Relaxed structures from a DFT study of an N vacancy near the interface of Al2O3 on GaN(0001)

They can include metastable forms and reference structures, such as a clean host or a free molecule. Learned potentials proposed many of the starting structures, and made any amorphous part.

A periodic cell (Al104Ga150H8N149O158, charge +2, net moment 1 μB), relaxed in HSE06:
569
Lattice="11.037 11.47 0 -11.92 11.47 0 -0.3313 -0.3754 23.6772" pbc="T T T"
N -3.622 5.499 0.046
N 0.793 10.091 0.041
N -4.059 16.969 0.044
N 0.352 21.558 0.04
N 2.525 4.006 0.085
N -0.526 4.788 0.133
N -3.179 13.929 0.116
N 8.296 13.928 0.117
N 2.083 15.477 0.075
N -0.966 16.257 0.124
N 0.335 1.687 0.194
N 4.749 6.268 0.169
N -4.518 8.556 0.154
N 6.962 8.557 0.155
N -7.575 9.365 0.186
N 3.904 9.368 0.186
N -5.381 11.643 0.237
N 6.096 11.645 0.237
N -0.106 13.16 0.195
N 4.304 17.737 0.172
N 1.682 7.064 0.269
N -1.437 7.835 0.293
N -2.324 10.892 0.282
N 9.155 10.891 0.283
N 1.24 18.534 0.255
N -1.876 19.303 0.292
Ga -8.934 10.625 0.737
Ga 2.545 10.632 0.737
Ga -6.76 12.953 0.668
Ga 4.716 12.956 0.67
Ga -9.761 13.658 0.687
Ga 1.716 13.669 0.697
Ga -4.563 15.21 0.669
Ga 6.908 15.21 0.669
Ga -7.601 15.941 0.737
Ga 3.866 15.941 0.747
Ga -1.007 3.004 0.759
Ga 1.224 5.243 0.795
Ga -1.911 6.009 0.791
Ga -4.929 6.754 0.768
Ga 3.488 7.58 0.807
Ga 0.335 8.366 0.824
Ga -5.813 9.829 0.823
Ga 5.669 9.831 0.822
Ga -0.515 11.343 0.795
Ga -3.62 12.204 0.849
Ga 7.857 12.2 0.848
Ga -1.444 14.482 0.768
Ga 0.782 16.714 0.797
Ga -2.342 17.475 0.798
Ga -5.361 18.223 0.766
Ga 3.036 19.045 0.816
Ga -0.101 19.826 0.831
Ga -0.955 22.803 0.794
Ga -2.799 9.09 0.879
Ga 8.685 9.085 0.88
N 2.111 2.194 2.668
N -0.98 2.967 2.72
N 4.317 4.494 2.71
N -4.951 6.791 2.733
N 6.532 6.79 2.732
N -8.939 10.622 2.708
N 2.54 10.625 2.709
N -0.526 11.379 2.741
N -6.735 12.914 2.666
N 4.743 12.915 2.665
N 1.671 13.675 2.672
N -1.417 14.446 2.721
N -4.521 15.201 2.676
N 6.953 15.201 2.678
N 3.864 15.963 2.713
N 0.786 16.735 2.742
N -0.966 22.845 2.741
N 1.228 5.265 2.768
N -1.874 6.022 2.752
N 3.445 7.57 2.753
N 0.348 8.34 2.768
N -2.757 9.095 2.807
N 8.724 9.093 2.806
N -5.832 9.857 2.763
N 5.649 9.858 2.763
N -3.632 12.164 2.778
N 7.847 12.163 2.779
N -2.307 17.488 2.752
N 2.993 19.035 2.755
N -0.088 19.802 2.768
Ga 0.352 1.691 3.349
Ga 2.571 3.956 3.306
Ga -0.565 4.744 3.337
Ga 4.772 6.278 3.346
Ga 1.681 7.076 3.343
Ga -8.483 12.398 3.335
Ga 2.99 12.413 3.337
Ga -6.269 14.683 3.324
Ga 5.194 14.688 3.327
Ga -3.65 5.501 3.353
Ga -1.427 7.811 3.38
Ga -4.526 8.572 3.399
Ga 6.96 8.571 3.398
Ga -7.61 9.356 3.367
Ga 3.873 9.369 3.364
Ga 0.795 10.126 3.395
Ga -2.3 10.889 3.393
Ga 9.179 10.883 3.393
Ga -5.41 11.655 3.362
Ga 6.065 11.659 3.361
Ga -0.087 13.174 3.354
Ga -3.189 13.957 3.365
Ga 8.276 13.953 3.364
Ga 2.105 15.45 3.356
Ga -0.977 16.223 3.382
Ga -4.075 16.971 3.354
Ga 4.316 17.745 3.352
Ga 1.23 18.514 3.389
Ga -1.861 19.274 3.385
Ga 0.354 21.58 3.397
N 0.348 1.694 5.319
N 2.558 3.967 5.31
N -0.548 4.745 5.339
N -3.629 5.517 5.314
N 4.76 6.29 5.311
N 1.671 7.058 5.336
N -1.415 7.806 5.341
N -4.511 8.588 5.346
N 6.968 8.588 5.345
N -7.611 9.356 5.322
N 3.867 9.356 5.323
N 0.785 10.104 5.347
N -2.293 10.88 5.345
N 9.187 10.881 5.345
N -5.402 11.652 5.316
N 6.077 11.653 5.314
N -8.496 12.406 5.303
N 2.983 12.406 5.301
N -0.092 13.162 5.315
N -3.177 13.939 5.325
N 8.301 13.942 5.329
N -6.275 14.694 5.294
N 5.202 14.695 5.293
N 2.098 15.453 5.318
N -0.976 16.219 5.339
N -4.07 16.987 5.31
N 4.317 17.76 5.31
N 1.223 18.512 5.34
N -1.856 19.277 5.338
N 0.343 21.576 5.345
Ga 1.233 5.258 5.66
Ga 4.337 4.503 5.909
Ga -4.956 6.798 5.942
Ga 6.542 6.797 5.945
Ga 3.452 7.573 5.937
Ga 5.641 9.872 5.948
Ga -6.73 12.914 5.942
Ga 4.744 12.918 5.942
Ga -4.503 15.208 5.942
Ga 6.959 15.207 5.945
Ga 3.87 15.97 5.921
Ga 2.988 19.035 5.947
Ga -0.088 -0.093 5.99
Ga 2.102 2.182 5.961
Ga -0.973 2.947 5.967
Ga -1.881 6.034 5.953
Ga 0.333 8.333 5.973
Ga -2.739 9.097 5.97
Ga 8.75 9.089 5.969
Ga -5.846 9.87 5.953
Ga -8.934 10.622 5.967
Ga 2.546 10.635 5.968
Ga -0.532 11.392 5.985
Ga 7.847 12.146 5.952
Ga -3.631 12.153 5.957
Ga 1.662 13.673 5.97
Ga -1.408 14.435 5.974
Ga 0.784 16.73 5.984
Ga -2.304 17.493 5.962
Ga -0.096 19.787 5.984
N 2.086 2.205 7.931
N -0.951 2.95 7.938
N -4.062 3.741 7.9
N 4.315 4.521 7.862
N -1.871 6.028 7.913
N -4.943 6.82 7.889
N 6.54 6.813 7.893
N -8.054 7.574 7.898
N 3.432 7.567 7.895
N 0.341 8.303 7.935
N -2.711 9.087 7.923
N -5.848 9.883 7.902
N 5.638 9.879 7.899
N -8.949 10.627 7.919
N 2.532 10.625 7.921
N -0.52 11.376 7.944
N -3.628 12.14 7.912
N 7.854 12.132 7.908
N -6.749 12.925 7.894
N 4.735 12.918 7.892
N 1.655 13.669 7.933
N -1.399 14.422 7.936
N -4.5 15.214 7.895
N 3.871 15.981 7.867
N -2.311 17.491 7.914
N -0.094 19.783 7.939
N -3.152 20.559 7.921
N -11.991 11.381 7.95
N 0.776 16.73 7.957
Ga -2.772 2.43 8.541
Ga -6.72 6.299 8.488
Ga 4.787 6.306 8.502
Ga -4.505 8.622 8.515
Ga 6.986 8.617 8.515
Ga -7.614 9.358 8.538
Ga 3.883 9.394 8.542
Ga -3.174 13.922 8.537
Ga -6.25 14.691 8.504
Ga 5.184 14.704 8.501
Ga 2.127 15.45 8.541
Ga 2.72 3.846 8.615
Ga -3.679 5.533 8.562
Ga -1.425 7.799 8.603
Ga -10.689 10.076 8.616
Ga 0.786 10.118 8.618
Ga -2.288 10.883 8.578
Ga 9.197 10.871 8.579
Ga -5.405 11.669 8.552
Ga 6.069 11.672 8.552
Ga -8.483 12.371 8.589
Ga 2.981 12.409 8.581
Ga -0.092 13.146 8.629
Ga -1.013 16.219 8.579
Ga -4.068 17.001 8.559
Ga 1.234 18.524 8.575
Ga -1.851 19.255 8.585
Ga 0.346 1.655 8.654
Ga -0.805 4.683 8.678
Ga 1.728 7.246 8.656
N -6.694 6.319 10.41
N 4.786 6.323 10.417
N -4.49 8.67 10.445
N 6.99 8.671 10.445
N -6.289 14.731 10.423
N 5.191 14.726 10.424
N -2.734 2.459 10.47
N 2.603 3.98 10.511
N -3.663 5.536 10.518
N -1.408 7.752 10.546
N -7.626 9.377 10.476
N 3.853 9.376 10.475
N -2.259 10.886 10.523
N 9.22 10.886 10.524
N -5.434 11.722 10.498
N 6.049 11.719 10.496
N -8.523 12.4 10.538
N 2.958 12.396 10.533
N -3.178 13.927 10.472
N 2.16 15.446 10.501
N -4.104 17.005 10.518
N -1.848 19.223 10.537
N 0.347 1.635 10.637
N -0.613 4.739 10.571
N 1.7 7.034 10.564
N -10.674 10.016 10.579
N 0.803 10.015 10.575
N -0.095 13.105 10.624
N -1.044 16.215 10.552
N 1.259 18.498 10.557
Ga 1.219 5.219 11.005
Ga 0.783 16.686 11.007
Ga -4.092 3.719 11.052
Ga 4.407 4.567 11.096
Ga -4.974 6.878 11.075
Ga 6.529 6.878 11.078
Ga -7.988 7.586 11.084
Ga 3.519 7.598 11.107
Ga -2.714 9.119 11.102
Ga 8.778 9.107 11.095
Ga -5.85 9.926 11.063
Ga 5.638 9.927 11.069
Ga -1.443 14.402 11.146
Ga -4.52 15.191 11.054
Ga 3.934 16.026 11.073
Ga 2.121 2.193 11.236
Ga -1.012 2.898 11.183
Ga -8.939 10.606 11.216
Ga 2.54 10.62 11.213
Ga -3.639 12.147 11.168
Ga 7.839 12.138 11.17
Ga -6.766 12.993 11.168
Ga 4.707 12.992 11.162
Ga 1.683 13.687 11.205
Ga -1.968 6.043 11.307
Ga 0.321 8.256 11.284
Ga -11.988 11.253 11.307
Ga -0.512 11.278 11.301
Ga -2.381 17.492 11.278
Ga -0.1 19.7 11.258
H -3.602 12.099 12.707
H 7.885 12.118 12.708
O 1.083 5.047 12.824
O -4.878 7.396 12.833
O 6.59 7.402 12.835
O 0.653 16.502 12.835
O -7.58 7.512 12.879
O 3.886 7.512 12.896
O -2.391 8.959 12.921
O -6.146 9.999 12.875
O 5.321 10.005 12.876
O -7.131 13.427 12.924
O 4.363 13.398 12.932
O -4.608 14.838 12.87
O 6.873 14.845 12.867
O 4.322 16.242 12.918
O -7.15 16.255 12.927
O -2.838 20.436 12.92
O 1.399 13.93 13.04
O 1.836 2.487 13.051
O -1.093 3.015 13.089
O -2.441 6.137 13.145
O -0.241 10.703 13.089
O -8.918 10.843 13.094
O 2.552 10.83 13.088
O -1.527 14.476 13.078
O -2.885 17.61 13.132
O -0.68 22.181 13.098
O 0.234 7.851 13.162
O -0.211 19.321 13.162
Al -3.329 7.682 13.679
Al 5.156 14.768 13.747
Al -3.769 19.15 13.672
Al 0.497 3.612 13.809
Al -6.173 8.387 13.809
Al 5.305 8.4 13.819
Al -6.318 14.773 13.754
Al 0.068 15.063 13.792
Al -2.778 2.907 13.906
Al 4.041 6.08 13.93
Al -7.311 10.89 13.944
Al 4.155 10.909 13.949
Al -3.199 14.377 13.888
Al 3.598 17.548 13.911
Al 0.399 17.847 13.945
Al 0.842 6.384 13.954
Al -0.908 9.213 14.086
Al -1.344 20.673 14.078
Al -10.345 11.134 14.324
Al 1.13 11.133 14.314
Al -9.09 13.876 14.545
Al 2.396 13.862 14.528
O -3.267 12.803 14.745
O 8.218 12.797 14.748
O -0.281 5.227 14.825
O 2.437 6.194 14.756
O -0.727 16.701 14.829
O 1.999 17.667 14.75
Al -2.14 5.744 14.935
O -4.504 8.628 14.852
O 6.971 8.632 14.853
Al -2.58 17.212 14.917
O -7.215 9.424 14.976
O 4.256 9.432 14.977
O 5.097 11.947 15.012
O -6.392 11.954 15.001
O 3.689 15.037 15
O -7.801 15.061 15.002
O -6.384 6.869 15.052
O 5.09 6.878 15.063
O -1.833 7.63 15.104
O -2.28 19.1 15.1
O 0.423 0.784 15.187
O -2.501 4.028 15.188
O 0.701 9.615 15.231
O -2.035 10.257 15.216
O 9.449 10.252 15.216
O -8.88 12.219 15.22
O -0.02 12.248 15.184
O 2.613 12.201 15.204
O 6.237 14.446 15.21
O -5.264 14.451 15.223
O -2.953 15.498 15.177
O 0.266 21.086 15.235
O 1.349 3.149 15.363
Al -1.774 11.984 15.372
Al 9.708 11.977 15.376
O 0.918 14.607 15.351
Al -4.897 12.645 15.586
Al 6.589 12.639 15.591
O -3.948 5.949 15.665
O -4.392 17.422 15.661
Al -3.511 9.645 15.942
Al 7.971 9.645 15.94
Al -4.974 7.329 16.127
Al 6.509 7.334 16.131
Al -4.018 4.225 16.293
Al -4.459 15.701 16.288
Al 2.432 6.498 16.507
O -4.224 11.098 16.548
Al -7.419 12.313 16.499
Al 4.067 12.313 16.502
Al 1.991 17.968 16.498
Al 0.624 1.981 16.648
Al -0.148 5.075 16.636
O 7.263 11.098 16.555
Al 0.185 13.458 16.641
Al -0.592 16.558 16.635
Al -7.402 9.164 16.666
Al 4.075 9.165 16.667
Al -7.576 15.429 16.734
Al 3.896 15.424 16.729
O -1.151 1.464 16.837
O -8.88 8.219 16.84
O 2.593 8.222 16.839
O -1.592 12.945 16.829
O 0.748 6.524 16.861
Al 0.971 9.079 16.888
O 0.306 18.009 16.858
Al 0.529 20.534 16.888
O -1.74 5.827 16.954
Al -1.865 7.61 17.035
O -2.186 17.3 16.957
Al -2.308 19.082 17.028
O -3.509 8.28 17.081
O 7.967 8.281 17.081
O -5.772 12.907 17.198
O 5.715 12.912 17.2
O -8.108 13.836 17.285
O 3.371 13.83 17.287
O 3.224 5.214 17.414
O -6.148 8.056 17.352
O 5.328 8.059 17.355
O -0.718 8.903 17.44
O -6.001 15.992 17.371
O 5.476 15.983 17.365
O 2.781 16.681 17.406
O -1.162 20.373 17.438
O 0.01 3.572 17.516
O -7.499 10.758 17.461
O 3.98 10.759 17.465
O -0.42 15.05 17.507
O -2.972 3.827 17.774
O -3.416 15.299 17.77
Al -1.927 2.46 18.033
Al -2.375 13.931 18.027
Al -4.778 11.833 18.07
Al 6.705 11.835 18.075
O -10.412 12.873 18.132
O 1.062 12.873 18.127
O -9.934 9.845 18.47
O 1.543 9.85 18.471
Al -2.418 5.358 18.703
O -3.427 12.65 18.749
Al -2.86 16.831 18.7
O 8.053 12.654 18.757
O -1.788 7.207 18.997
Al -8.632 13.79 18.972
Al 2.852 13.792 18.976
O -2.229 18.686 18.999
Al -6.411 7.683 19.067
Al 5.065 7.685 19.07
Al -1.201 9.325 19.117
Al -1.647 20.786 19.117
O -5.572 10.795 19.249
Al -10.389 11.443 19.205
Al 1.09 11.451 19.204
Al -6.033 16.112 19.199
Al 5.445 16.109 19.194
O 5.906 10.799 19.252
O -0.633 11.036 19.311
O -1.075 22.5 19.311
Al 0.307 3.472 19.39
O 2.132 3.681 19.368
Al 2.924 5.324 19.379
O -6.834 6.014 19.413
O 4.642 6.017 19.424
O -7.738 8.816 19.426
O 3.738 8.818 19.43
O -2.794 10.123 19.374
O 8.683 10.124 19.376
Al -7.389 10.654 19.36
Al 4.088 10.657 19.362
Al -0.133 14.945 19.38
O 1.694 15.151 19.363
Al 2.482 16.795 19.375
O 1.221 18.116 19.45
O -0.923 2.205 19.503
O -0.776 4.96 19.461
O 1.662 6.646 19.452
O -1.368 13.679 19.494
O -1.217 16.433 19.451
O -8.53 12.072 19.603
O 2.945 12.073 19.602
O -3.949 5.201 19.708
Al 1.933 8.45 19.652
Al -2.062 11.982 19.684
Al 9.417 11.977 19.686
O -7.12 14.748 19.673
O 4.363 14.746 19.673
O -4.389 16.674 19.708
Al 1.493 19.918 19.651
Al -0.206 6.669 19.821
Al -0.648 18.139 19.82
O -4.989 8.103 19.946
O 6.487 8.106 19.947
Al -4.367 9.692 19.873
Al 7.109 9.694 19.876
O 0.101 8.504 20.082
O -0.338 19.974 20.084
O -10.341 11.185 21.137
O 1.136 11.187 21.138
O 0.532 3.626 21.321
O 3.04 5.143 21.309
O -7.505 10.622 21.325
O 3.972 10.625 21.325
O 0.09 15.096 21.31
O 2.601 16.613 21.303
O -2.604 12.106 21.415
O 8.875 12.105 21.418
O -5.191 13.569 21.352
O 6.287 13.572 21.355
O -9.446 8.648 21.47
O 2.03 8.649 21.472
O -6.119 16.245 21.537
O 5.358 16.247 21.538
O -2.52 3.861 21.595
Al -3.884 5.13 21.648
O -0.702 6.322 21.564
O -4.239 9.758 21.643
O 7.237 9.761 21.644
O -8.518 13.756 21.558
O 2.962 13.757 21.552
Al -6.684 14.416 21.55
Al 4.792 14.418 21.554
O -2.962 15.33 21.589
Al -4.321 16.601 21.648
O -1.146 17.789 21.559
O -3.464 6.92 21.731
O -6.654 7.643 21.748
Al -8.758 11.924 21.67
Al 2.718 11.928 21.674
O -3.906 18.392 21.731
O 4.824 7.646 21.75
O -1.451 9.265 21.752
Al 0.472 9.596 21.766
O -1.894 20.733 21.751
Al 0.031 21.061 21.765
Al 2.234 3.645 21.859
Al -0.876 4.524 21.916
Al -4.853 8.07 21.89
Al 6.627 8.072 21.891
Al -3.578 13.609 21.905
Al 7.9 13.608 21.904
Al 1.791 15.116 21.857
Al -1.316 15.99 21.914
Al 4.477 5.9 21.979
Al -7.821 9.003 22.005
Al 3.657 9.007 22.003
Al 4.032 17.368 21.986
Al -1.857 7.53 22.142
Al -2.716 10.481 22.138
Al 8.763 10.478 22.139
Al -2.297 18.997 22.143
H -0.021 1.288 22.852
H 1.345 6.712 22.928
H -5.675 11.236 22.895
H 5.802 11.239 22.895
H -0.46 12.766 22.854
H 0.906 18.186 22.914
N -8.827 11.98 23.652
N 2.649 11.985 23.654
N -6.659 14.335 23.657
N 4.815 14.338 23.658
